Relaxed point defects in ZnCl2P3 (P2)

Each is one defect in a periodic cell, named by the atoms that it adds and removes. Nearby atoms may have rearranged, and its site needn't be the most stable one. Unless it was free, the lattice is the bulk crystal's, which may come from another functional.

Si in place of one P atom (Cl16P23SiZn8, charge +1), loosely relaxed in r2SCAN+rVV10:
48
Lattice="11.216 0 0.0139 5.608 -9.7467 0.0069 -3.7808 0 -10.7651" pbc="T T T"
Zn 1.84 -0.023 -10.742
Zn 7.44 -0.027 -10.744
Cl 6.044 -8.534 -9.401
Cl 11.65 -8.537 -9.415
Cl 3.241 -6.097 -9.429
Cl 8.867 -6.097 -9.43
Cl 0.429 -3.677 -9.443
Cl 6.049 -3.675 -9.42
Cl -2.373 -1.24 -9.424
Cl 3.234 -1.25 -9.41
P 4.535 -8.315 -6.103
P 4.541 -4.642 -6.106
P 7.47 -9.731 -5.957
P 1.819 -6.478 -6.028
P 1.809 -3.208 -5.956
P 7.47 -3.226 -5.955
P 10.28 -8.124 -5.923
P 7.674 -6.476 -5.936
P 10.272 -4.836 -5.924
P -0.952 -1.631 -5.919
P 4.66 -1.58 -5.908
P 7.42 0 -5.939
Si 5.551 -6.481 -5.554
P 13.97 -8.088 -4.766
P 2.754 -4.863 -4.787
P 5.595 -9.727 -4.732
P 11.198 -9.728 -4.671
P 8.421 -8.148 -4.687
P 11.208 -6.478 -4.718
P 8.414 -4.807 -4.68
P 5.593 -3.233 -4.728
P 11.193 -3.23 -4.678
P 2.766 -1.611 -4.714
P 8.375 -1.605 -4.705
Cl 4.235 -6.116 -1.383
Cl 12.626 -8.554 -1.315
Cl 7.012 -8.548 -1.329
Cl 9.821 -6.114 -1.323
Cl 7.027 -3.668 -1.341
Cl 12.643 -3.673 -1.334
Cl 4.225 -1.222 -1.332
Cl 9.831 -1.243 -1.324
Zn 8.418 -7.337 0.007
Zn 14.041 -7.328 -0.007
Zn 5.611 -4.886 -0.016
Zn 11.233 -4.888 -0.003
Zn 8.42 -2.457 0.01
Zn 2.813 -2.446 -0.008

Si in place of one P atom (Cl32P47SiZn16, charge -1), relaxed in r2SCAN+rVV10:
96
Lattice="-9.3888 0 -10.772 1.8272 -9.7467 -10.7581 -1.8272 -9.7467 10.7581" pbc="T T T"
P -7.562 -12.986 -16.766
P -7.527 -9.736 -16.761
P -7.57 -6.491 -16.777
P -6.597 -11.377 -15.563
P -6.589 -8.094 -15.57
Si -3.809 -9.729 -15.454
Cl -7.98 -13.403 -12.102
Cl -5.188 -10.994 -12.105
Cl -7.983 -8.545 -12.111
Cl -2.359 -8.531 -12.092
Cl -5.174 -6.097 -12.1
Cl -7.973 -3.658 -12.103
Zn -9.387 -14.617 -10.772
Zn -3.781 -14.613 -10.767
Zn -6.588 -12.184 -10.761
Zn -0.98 -12.175 -10.768
Zn -9.385 -9.758 -10.779
Zn -3.777 -9.765 -10.804
Zn -6.576 -7.325 -10.782
Zn -0.971 -7.316 -10.754
Zn -9.386 -4.868 -10.773
Zn -9.387 -0.008 -10.772
Cl -5.177 -8.552 -9.452
Cl -7.983 -6.103 -9.453
Cl -7.991 -15.841 -9.441
Cl -5.193 -13.413 -9.428
Cl -8.007 -10.982 -9.429
Cl -2.396 -10.975 -9.434
Cl 0.432 -8.537 -9.422
Cl -2.374 -6.085 -9.431
Cl -5.186 -3.655 -9.435
Cl -7.997 -1.225 -9.435
P -6.585 -17.831 -6.053
P -3.773 -16.247 -6.006
P -6.547 -14.6 -6.026
P -0.968 -14.62 -5.982
P -9.361 -12.995 -6.012
P -3.758 -12.993 -5.989
P -6.558 -11.357 -6.002
P -0.947 -11.365 -5.982
P -9.368 -9.734 -6.012
P -3.76 -9.734 -5.991
P -6.563 -8.113 -6
P -0.952 -8.107 -5.986
P -9.364 -6.482 -6.011
P -3.765 -6.482 -5.985
P -6.542 -4.877 -6.012
P -0.969 -4.86 -5.981
P -3.768 -3.229 -5.989
P -6.577 -1.644 -6.031
P -2.819 -17.874 -4.8
P -5.652 -16.244 -4.813
P -8.42 -14.623 -4.812
P -2.842 -14.633 -4.771
P -5.639 -12.982 -4.783
P -0.037 -13.003 -4.763
P -8.438 -11.364 -4.794
P -2.826 -11.365 -4.776
P -5.635 -9.736 -4.779
P -0.009 -9.735 -4.772
P -8.434 -8.11 -4.787
P -2.82 -8.109 -4.773
P -5.634 -6.498 -4.771
P -0.029 -6.477 -4.763
P -8.42 -4.859 -4.804
P -2.839 -4.85 -4.764
P -5.653 -3.236 -4.797
P -2.822 -1.593 -4.798
Cl -1.4 -15.84 -1.328
Cl -4.197 -13.405 -1.343
Cl -6.995 -10.98 -1.348
Cl -1.392 -10.978 -1.343
Cl -9.81 -8.538 -1.345
Cl -4.202 -8.549 -1.336
Cl -7.011 -6.101 -1.332
Cl -1.4 -6.098 -1.33
Cl -4.2 -3.657 -1.342
Cl -1.392 -1.225 -1.34
Zn -5.607 -14.616 -0.008
Zn -8.41 -12.176 -0.005
Zn -2.806 -12.18 -0.005
Zn -5.607 -9.762 0.001
Zn -8.412 -7.323 0.001
Zn -2.805 -7.321 -0.004
Cl -1.412 -13.405 1.328
Cl -4.213 -10.983 1.332
Cl -7.012 -8.549 1.325
Cl -1.405 -8.547 1.324
Cl -4.21 -6.101 1.318
Cl -1.414 -3.658 1.325
P -5.555 -9.734 4.725
P -2.775 -11.384 4.753
P -2.779 -8.087 4.751
P -1.835 -12.99 5.986
P -1.861 -9.735 5.958
P -1.83 -6.488 5.991

Si in place of one P atom (Cl32P47SiZn16, atomic moments summing to 0.4 μB), relaxed in r2SCAN+rVV10:
96
Lattice="-9.3888 0 -10.772 1.8272 -9.7467 -10.7581 -1.8272 -9.7467 10.7581" pbc="T T T"
P -7.583 -13.014 -16.753
P -7.553 -9.747 -16.803
P -7.587 -6.485 -16.762
Si -3.811 -9.743 -15.894
P -6.63 -11.379 -15.579
P -6.625 -8.116 -15.582
Cl -7.975 -13.403 -12.113
Cl -5.168 -10.969 -12.127
Cl -7.982 -8.535 -12.116
Cl -2.383 -8.549 -12.121
Cl -5.179 -6.093 -12.1
Cl -7.976 -3.657 -12.105
Zn -6.578 -12.176 -10.78
Zn -0.98 -12.176 -10.764
Zn -9.384 -9.75 -10.78
Zn -3.783 -9.753 -10.77
Zn -6.586 -7.314 -10.773
Zn -0.981 -7.325 -10.781
Cl -7.99 -15.84 -9.443
Cl -5.186 -13.396 -9.439
Cl -7.99 -10.973 -9.441
Cl -2.393 -10.972 -9.427
Cl -5.189 -8.542 -9.438
Cl 0.415 -8.541 -9.436
Cl -7.989 -6.096 -9.442
Cl -2.381 -6.107 -9.443
Cl -5.19 -3.655 -9.433
Cl -7.999 -1.222 -9.441
P -6.645 -17.743 -6.111
P -6.638 -1.755 -6.095
P -3.765 -16.245 -6.023
P -6.55 -14.592 -5.996
P -0.966 -14.632 -5.974
P -9.357 -13.005 -5.994
P -3.763 -12.997 -5.98
P -6.561 -11.368 -5.989
P -0.959 -11.38 -5.986
P -9.365 -9.745 -5.993
P -3.765 -9.745 -5.987
P -6.564 -8.125 -5.992
P -0.962 -8.114 -5.992
P -9.361 -6.493 -5.996
P -3.766 -6.5 -5.985
P -6.546 -4.909 -5.994
P -0.966 -4.869 -5.978
P -3.759 -3.253 -6.018
P -2.808 -17.856 -4.795
P -5.634 -16.241 -4.81
P -8.425 -14.63 -4.779
P -2.844 -14.64 -4.767
P -5.635 -12.981 -4.756
P -8.436 -11.374 -4.772
P -2.829 -11.37 -4.765
P -5.637 -9.746 -4.768
P -0.015 -9.745 -4.785
P -8.429 -8.12 -4.769
P -2.822 -8.122 -4.764
P -5.627 -6.52 -4.753
P -0.045 -6.49 -4.75
P -8.422 -4.873 -4.776
P -2.841 -4.862 -4.767
P -5.634 -3.263 -4.804
P -2.812 -1.633 -4.8
P -0.052 -13.009 -4.747
Cl -6.999 -10.975 -1.353
Cl -9.808 -8.54 -1.351
Cl -1.4 -15.842 -1.339
Cl -4.198 -13.402 -1.343
Cl -1.39 -10.972 -1.347
Cl -4.201 -8.54 -1.344
Cl -7.006 -6.1 -1.337
Cl -1.401 -6.092 -1.335
Cl -4.2 -3.652 -1.347
Cl -1.395 -1.229 -1.348
Zn -5.606 -14.614 -0.008
Zn 0.002 -14.613 -0.006
Zn -8.41 -12.178 -0.013
Zn -2.799 -12.18 -0.009
Zn -5.601 -9.761 -0.015
Zn -8.414 -7.316 -0.01
Zn -2.801 -7.318 -0.007
Zn -5.605 -4.867 -0.01
Zn -0.001 -4.867 0
Zn -0.004 -0.004 -0.011
Cl -1.409 -13.406 1.329
Cl -4.215 -10.983 1.329
Cl -7.01 -8.548 1.321
Cl -1.404 -8.543 1.329
Cl -4.208 -6.098 1.319
Cl -1.415 -3.656 1.33
P -5.437 -9.741 4.679
P -2.752 -11.398 4.776
P -2.755 -8.091 4.778
P -1.83 -13.01 6.009
P -1.849 -9.745 5.993
P -1.821 -6.487 6.017
